Computed properties of Bi2Sb2Se3 (R-3m)

Bi2Sb2Se3 was modelled from Bi2Sb2S3 (R-3m; itself a constructed crystal) by replacing S by Se.

VASP relaxed the cell in rev-vdW-DF2, with PBE PAW potentials (Se, Sb, Bi_d), a 520 eV cutoff, Gaussian smearing of 0.1 eV. A copy was also relaxed with the machine-learned potential PET-OMAD-S+D3(BJ).

Computing times, on virtual CPUs of a shared Intel Xeon server
Method | k-points | One run
rev-vdW-DF2 (VASP) | 7×7×7 | 2.9 min on 2 CPUs
r2SCAN+D3(BJ) (VASP) | 7×7×7 | 3 min on 4 CPUs
PET-OMAD-S+D3(BJ) | n/a | under 1 s on 1 CPU
One run is the wall time to compute the 7-atom cell from scratch, at fixed geometry with those k-points, plus any analysis of its bands, orbitals and charges, which differs between methods.

Property | Method and value
Formation energy (eV/atom) | rev-vdW-DF2 gives −0.277, PET-OMAD-S+D3(BJ) gives −0.265
Volume per atom (Å³) | rev-vdW-DF2 gives 29.58, PET-OMAD-S+D3(BJ) gives 26.98
Bulk modulus (GPa) | PET-OMAD-S+D3(BJ) gives 46

It has no band gap in rev-vdW-DF2.

At 0 K, PET-OMAD-S+D3(BJ) finds no imaginary vibration in a supercell of 28 atoms.

data_Bi2Sb2Se3
_symmetry_space_group_name_H-M 'R-3m'
_symmetry_Int_Tables_number 166
_cell_length_a 4.239
_cell_length_b 4.239
_cell_length_c 39.919
_cell_angle_alpha 90
_cell_angle_beta 90
_cell_angle_gamma 120
loop_
_atom_site_label
_atom_site_fract_x
_atom_site_fract_y
_atom_site_fract_z
Se1 0 0 0
Se2 0 0 0.4196
Sb1 0 0 0.1468
Bi1 0 0 0.286

Bi has 6 Se at 2.90 to 3.09 Å.